Relaxed surfaces of Cs2PdP2 (Cmcm)

Miller indices refer to the conventional cell with roughly a = 6.8 Å, b = 15.1 Å, c = 6.1 Å. A slab's termination, or an adsorbate's site, needn't be the most stable one. Unless it was free, the lattice is the bulk crystal's, which may come from another functional.

A (010) slab (8 Cs, 8 P and 4 Pd atoms), relaxed in r2SCAN+rVV10:
20
Lattice="6.1559 0 0 0 6.8196 0 0 0 30.1088" pbc="T T F"
Cs 4.617 0 8.257
P 1.539 1.082 9.832
P 1.539 5.738 9.832
Cs 4.617 3.41 10.178
Pd 3.083 0 11.336
Pd 6.15 0 11.336
Cs 1.539 3.41 12.607
P 4.617 1.084 12.847
P 4.617 5.735 12.847
Cs 1.539 0 14.499
Cs 4.617 3.41 15.61
P 1.539 2.326 17.262
P 1.539 4.494 17.262
Cs 4.617 0 17.502
Pd 0.005 3.41 18.773
Pd 3.072 3.41 18.773
Cs 1.539 0 19.931
P 4.617 2.328 20.277
P 4.617 4.491 20.277
Cs 1.539 3.41 21.852

A (110) slab (12 Cs, 12 P and 6 Pd atoms), relaxed in r2SCAN+rVV10:
30
Lattice="6.1559 0 0 0 8.1608 0 0 0 33.9105" pbc="T T F"
Cs 1.539 0.649 8.346
Cs 4.617 5.498 9.137
P 1.539 3.909 9.205
P 4.617 1.096 10.265
Pd 0.004 2.891 10.777
Pd 3.074 2.891 10.777
P 1.539 4.681 11.215
Cs 1.539 8.14 12.114
P 4.617 1.864 12.303
Cs 4.617 5.426 13.281
Cs 1.539 3.132 14.412
P 1.539 6.627 15.359
Cs 4.617 0.402 15.622
P 4.617 3.892 16.571
Pd 0 5.699 16.955
Pd 3.078 5.699 16.955
P 1.539 7.506 17.34
Cs 1.539 2.835 18.289
P 4.617 4.771 18.551
Cs 4.617 0.105 19.499
Cs 1.539 5.971 20.63
P 1.539 1.373 21.608
Cs 4.617 3.258 21.797
P 4.617 6.716 22.696
Pd 3.082 0.346 23.134
Pd 6.152 0.346 23.134
P 1.539 2.141 23.646
P 4.617 7.489 24.706
Cs 1.539 5.9 24.774
Cs 4.617 2.588 25.564

A (100) slab (16 Cs, 16 P and 8 Pd atoms), relaxed in r2SCAN+rVV10:
40
Lattice="6.1559 0 0 0 14.8286 0 0 0 28.7754" pbc="T T F"
P 1.539 1.365 8.402
P 4.617 13.463 8.402
Cs 4.617 2.797 8.476
Cs 1.539 12.032 8.476
Cs 1.539 5.474 9.507
Cs 4.617 9.355 9.507
Pd 0 0 9.592
Pd 3.078 0 9.592
P 1.539 1.636 10.556
P 4.617 13.192 10.556
P 4.617 5.871 11.265
P 1.539 8.958 11.265
Pd 0 7.414 12.333
Pd 3.078 7.414 12.333
Cs 4.617 1.279 12.634
Cs 1.539 13.55 12.634
Cs 1.539 4.198 12.937
Cs 4.617 10.63 12.937
P 4.617 5.972 13.44
P 1.539 8.856 13.44
P 1.539 1.442 15.336
P 4.617 13.387 15.336
Cs 4.617 3.216 15.838
Cs 1.539 11.613 15.838
Cs 1.539 6.136 16.142
Cs 4.617 8.693 16.142
Pd 0 0 16.442
Pd 3.078 0 16.442
P 1.539 1.544 17.51
P 4.617 13.285 17.51
P 4.617 5.778 18.219
P 1.539 9.051 18.219
Pd 0 7.414 19.183
Pd 3.078 7.414 19.183
Cs 4.617 1.941 19.268
Cs 1.539 12.888 19.268
Cs 1.539 4.618 20.299
Cs 4.617 10.211 20.299
P 4.617 6.049 20.373
P 1.539 8.78 20.373

A (350) slab (24 Cs, 24 P and 12 Pd atoms), relaxed in r2SCAN+rVV10 with the first 30 atoms held:
60
Lattice="6.1559 0 0 0 28.0253 0 0 0 30.7973" pbc="T T F"
Cs 1.539 17.327 13.586
Cs 4.617 22.911 13.603
Pd 0 0.339 13.719
Pd 3.078 0.339 13.719
P 1.539 2.186 13.667
P 4.617 7.767 13.686
Cs 1.539 5.792 13.836
P 1.539 20.935 13.753
P 4.617 26.516 13.771
Cs 4.617 11.375 13.852
Cs 1.539 9.368 15.391
Cs 4.617 14.952 15.407
Pd 0 20.405 15.523
Pd 3.078 20.405 15.523
P 1.539 22.252 15.472
P 4.617 27.834 15.49
P 1.539 12.976 15.557
P 4.617 18.557 15.575
Cs 1.539 25.858 15.64
Cs 4.617 3.417 15.656
Cs 1.539 1.409 17.195
Cs 4.617 6.993 17.211
Pd 0 12.446 17.327
Pd 3.078 12.446 17.327
P 1.539 14.294 17.276
P 4.617 19.875 17.294
P 1.539 5.017 17.361
P 4.617 10.599 17.379
Cs 1.539 17.899 17.444
Cs 4.617 23.483 17.46
Cs 4.617 17.397 7.444
P 1.539 16.589 8.551
Cs 4.617 10.54 9.501
P 1.539 18.14 10.016
P 1.539 8.866 10.252
P 4.617 14.487 10.265
Pd 0.049 16.267 10.373
Pd 3.029 16.267 10.373
Cs 4.617 2.515 11.288
Cs 1.539 13.576 11.709
Cs 4.617 19.303 11.779
Pd 3.165 8.406 11.915
Pd 6.069 8.406 11.915
P 1.539 0.85 11.988
P 4.617 6.471 11.989
P 1.539 10.143 11.964
P 4.617 15.66 12.082
Cs 1.539 21.237 18.879
P 1.539 6.425 19.035
Cs 4.617 15.562 18.997
P 4.617 11.906 19.126
Pd 0.013 4.564 19.194
Pd 3.065 4.564 19.194
Cs 1.539 9.944 19.155
P 4.617 2.743 19.306
Cs 1.539 13.271 20.74
Cs 4.617 7.701 20.809
Cs 1.539 1.789 20.93
P 4.617 4.095 20.993
Cs 1.539 5.357 22.476

A (350) slab (24 Cs, 24 P and 12 Pd atoms), relaxed in r2SCAN+rVV10 with the first 30 atoms held:
60
Lattice="6.1559 0 0 0 28.0253 0 0 0 30.7973" pbc="T T F"
Cs 1.539 17.327 13.586
Cs 4.617 22.911 13.603
Pd 0 0.339 13.719
Pd 3.078 0.339 13.719
P 1.539 2.186 13.667
P 4.617 7.767 13.686
Cs 1.539 5.792 13.836
P 1.539 20.935 13.753
P 4.617 26.516 13.771
Cs 4.617 11.375 13.852
Cs 1.539 9.368 15.391
Cs 4.617 14.952 15.407
Pd 0 20.405 15.523
Pd 3.078 20.405 15.523
P 1.539 22.252 15.472
P 4.617 27.834 15.49
P 1.539 12.976 15.557
P 4.617 18.557 15.575
Cs 1.539 25.858 15.64
Cs 4.617 3.417 15.656
Cs 1.539 1.409 17.195
Cs 4.617 6.993 17.211
Pd 0 12.446 17.327
Pd 3.078 12.446 17.327
P 1.539 14.294 17.276
P 4.617 19.875 17.294
P 1.539 5.017 17.361
P 4.617 10.599 17.379
Cs 1.539 17.899 17.444
Cs 4.617 23.483 17.46
Cs 4.617 17.522 7.476
P 1.539 16.477 8.613
Cs 4.617 10.531 9.508
P 1.539 18.091 10.02
P 1.539 8.862 10.252
Pd 3.14 16.313 10.341
Pd 6.094 16.313 10.341
P 4.617 14.41 10.369
Cs 4.617 2.548 11.3
Cs 1.539 13.591 11.713
Cs 4.617 19.363 11.81
Pd 3.157 8.395 11.919
Pd 6.076 8.395 11.919
P 1.539 0.856 11.99
P 4.617 6.465 11.991
P 1.539 10.146 11.961
P 4.617 15.664 12.123
Cs 1.539 21.229 18.906
P 1.539 6.422 19.034
Cs 4.617 15.544 18.998
Cs 1.539 9.948 19.146
P 4.617 11.903 19.127
Pd 0.013 4.562 19.192
Pd 3.065 4.562 19.192
P 4.617 2.74 19.313
Cs 4.617 7.74 20.793
Cs 1.539 13.256 20.769
Cs 1.539 1.816 20.945
P 4.617 4.104 20.994
Cs 1.539 5.397 22.469
